Relaxed crystal structures

CuAlBr4 (P-42c), relaxed in HSE06+D3:
{"group": "P-42c", "cell": {"a": 5.597, "c": 10.55}, "sites": [["Cu", "2e", 0, 0, 0], ["Al", "2b", 0.5, 0, 0.25], ["Br", "8n", 0.2499, 0.2666, 0.6277]]}

CuGaCl4 (P-42c), relaxed in HSE06+D3:
{"group": "P-42c", "cell": {"a": 5.29, "c": 10.23}, "sites": [["Cu", "2e", 0, 0, 0], ["Ga", "2b", 0.5, 0, 0.25], ["Cl", "8n", 0.2466, 0.2661, 0.6281]]}

AgGaBr4 (P-42c), relaxed in HSE06+D3:
{"group": "P-42c", "cell": {"a": 5.863, "c": 11.066}, "sites": [["Ag", "2e", 0, 0, 0], ["Ga", "2b", 0.5, 0, 0.25], ["Br", "8n", 0.252, 0.2829, 0.6331]]}

HgZnCl4 (P-42c), relaxed in HSE06+D3:
{"group": "P-42c", "cell": {"a": 5.398, "c": 10.973}, "sites": [["Hg", "2e", 0, 0, 0], ["Zn", "2b", 0.5, 0, 0.25], ["Cl", "8n", 0.2612, 0.2699, 0.6333]]}

HgBeBr4 (P-42c), relaxed in HSE06+D3:
{"group": "P-42c", "cell": {"a": 5.763, "c": 10.426}, "sites": [["Hg", "2e", 0, 0, 0], ["Be", "2b", 0.5, 0, 0.25], ["Br", "8n", 0.2422, 0.2933, 0.6378]]}

AlPS4 (P-42c), relaxed in r2SCAN:
{"group": "P-42c", "cell": {"a": 5.464, "c": 8.802}, "sites": [["Al", "2e", 0, 0, 0], ["P", "2b", 0.5, 0, 0.25], ["S", "8n", 0.2329, 0.2842, 0.6247]]}

HgSO4 (P-42c), relaxed in HSE06+D3:
{"group": "P-42c", "cell": {"a": 4.576, "c": 9.056}, "sites": [["Hg", "2e", 0, 0, 0], ["S", "2b", 0.5, 0, 0.25], ["O", "8n", 0.1931, 0.3179, 0.6572]]}

AuAlBr4 (P-42c), relaxed in r2SCAN:
{"group": "P-42c", "cell": {"a": 6.038, "c": 10.867}, "sites": [["Au", "2e", 0, 0, 0], ["Al", "2b", 0.5, 0, 0.25], ["Br", "8n", 0.2391, 0.2864, 0.6321]]}

AuAlCl4 (P-42c), relaxed in HSE06+D3:
{"group": "P-42c", "cell": {"a": 5.418, "c": 10.85}, "sites": [["Au", "2e", 0, 0, 0], ["Al", "2b", 0.5, 0, 0.25], ["Cl", "8n", 0.2474, 0.2837, 0.6396]]}
